Relaxed point defects in Hf5TiC5 (C2/m)

Each is one defect in a periodic cell, named by the atoms that it adds and removes. Nearby atoms may have rearranged, and its site needn't be the most stable one. Unless it was free, the lattice is the bulk crystal's, which may come from another functional.

One interstitial C atom (C31Hf30Ti6), relaxed in r2SCAN with the lattice free:
67
Lattice="-3.0604 -6.888 -6.1722 6.1208 0 12.3445 -10.2446 0 -0.0081" pbc="T T T"
C -5.102 -6.883 -5.145
C -2.051 -6.883 -4.118
C -7.178 -4.602 -4.127
Hf -2.034 -4.595 -4.054
Ti -4.095 -6.885 -3.096
Ti -9.21 -4.612 -3.115
C -4.092 -4.603 -3.1
C -11.253 -4.613 -2.092
Hf -6.156 -4.593 -2.141
C -8.203 -4.614 -1.065
Hf -2.992 -4.608 -1.087
Hf -8.169 -2.304 -1.05
C -3.112 -2.304 -1.075
Hf -10.244 -4.528 -0.023
C -10.244 -2.304 -0.023
Hf -5.122 -2.304 -0.019
Hf -10.244 -0.081 -0.023
Hf -7.252 -4.608 1.048
C -2.041 -4.614 1.027
C -7.132 -2.304 1.036
Hf -2.075 -2.304 1.012
Hf -7.252 -0.001 1.048
Hf 0.995 -2.304 2.047
Hf -4.088 -4.593 2.102
C 1.009 -4.613 2.054
C -4.125 -2.304 2.054
Hf -4.088 -0.016 2.102
Ti -6.149 -6.885 3.058
C -6.152 -4.603 3.062
Ti -1.034 -4.612 3.076
Ti -6.165 -2.304 3.053
C -1.036 -2.304 3.088
C -6.152 -0.006 3.062
Hf -8.21 -4.595 4.015
Hf -3.09 -2.304 4.007
Hf -8.21 -0.014 4.015
C -8.193 -6.883 4.08
C -3.066 -4.602 4.089
C -8.179 -2.304 4.099
C -3.066 -0.007 4.089
C -5.142 -6.883 5.107
Hf -5.049 -4.599 5.081
C -0.034 -4.599 5.111
C -5.147 -2.304 5.11
Hf 0.079 -2.304 5.075
Hf -5.049 -0.01 5.081
C -0.034 -0.009 5.111
Hf -7.184 -2.304 6.149
Hf -2.062 -4.588 6.153
Hf -2.062 -0.021 6.153
C -4.089 -4.599 7.195
Hf 0.926 -4.599 7.225
Hf -4.202 -2.304 7.231
C 1.024 -2.304 7.196
C -4.089 -0.009 7.195
Hf 0.926 -0.01 7.225
C 4.056 -2.304 8.207
C -1.057 -0.007 8.217
Hf -1.033 -2.304 8.299
Hf 4.086 -0.014 8.291
C -3.087 -2.304 9.218
C 2.029 -0.006 9.245
Ti 2.042 -2.304 9.253
Hf -0.035 -0.016 10.204
Hf -5.118 -2.304 10.259
C 0.002 -2.304 10.252
Hf 3.129 -0.001 11.258
